Relaxed surfaces of SInSc3 (Pnma)

Miller indices refer to the conventional cell with roughly a = 7.0 Å, b = 9.7 Å, c = 6.7 Å. A slab's termination, or an adsorbate's site, needn't be the most stable one. Unless it was free, the lattice is the bulk crystal's, which may come from another functional.

A (101) slab (12 In, 12 S and 36 Sc atoms), relaxed in r2SCAN+rVV10 with the first 20 atoms held:
60
Lattice="9.5098 0 0 0 9.632 0 0 0 28.1914" pbc="T T F"
Sc 3.806 2.408 12.248
Sc 5.833 5.238 12.15
Sc 5.833 9.21 12.15
Sc 8.79 7.224 12.444
S 3.455 0 12.888
S 8.21 0 12.888
S 3.455 4.816 12.888
S 8.21 4.816 12.888
Sc 7.629 2.408 13.332
Sc 3.104 7.224 13.529
Sc 1.076 0.422 13.626
Sc 1.076 4.394 13.626
In 5.884 7.224 14.436
Sc 4.543 0.422 15.126
Sc 4.543 4.394 15.126
In 0.596 7.224 15.056
In 2.276 2.408 15.421
Sc 7.84 5.238 15.351
Sc 7.84 9.21 15.351
In 6.499 2.408 16.041
Sc 0.472 5.214 7.618
Sc 0.472 9.234 7.618
S 2.93 0.145 7.912
S 2.93 4.671 7.912
S 7.512 4.913 7.947
S 7.512 9.535 7.947
Sc 3.032 7.224 8.03
Sc 8.16 2.408 8.229
Sc 1.974 2.408 8.64
Sc 5.241 0.29 9.016
Sc 5.241 4.526 9.016
Sc 7.278 7.224 9.162
In 0.575 7.224 9.768
In 4.626 7.224 10.339
Sc 8.629 0.283 10.453
Sc 8.629 4.533 10.453
Sc 2.446 5.098 10.591
Sc 2.446 9.35 10.591
In 6.351 2.408 10.667
In 0.963 2.408 11.342
Sc 9.278 2.408 17.009
Sc 1.759 5.178 16.967
Sc 1.759 9.27 16.967
Sc 4.897 7.224 17.209
S 8.869 0.017 17.588
S 8.869 4.799 17.588
S 4.189 4.857 17.566
S 4.189 9.591 17.566
Sc 8.406 7.224 17.82
Sc 3.877 2.408 17.863
Sc 6.545 0.408 18.41
Sc 6.545 4.408 18.41
In 1.686 7.224 19.265
In 1.691 2.408 19.801
Sc 3.657 5.198 19.933
In 6.239 7.224 19.853
Sc 3.657 9.25 19.933
Sc 9.486 4.919 19.975
Sc 9.486 9.529 19.975
In 7.946 2.408 20.147
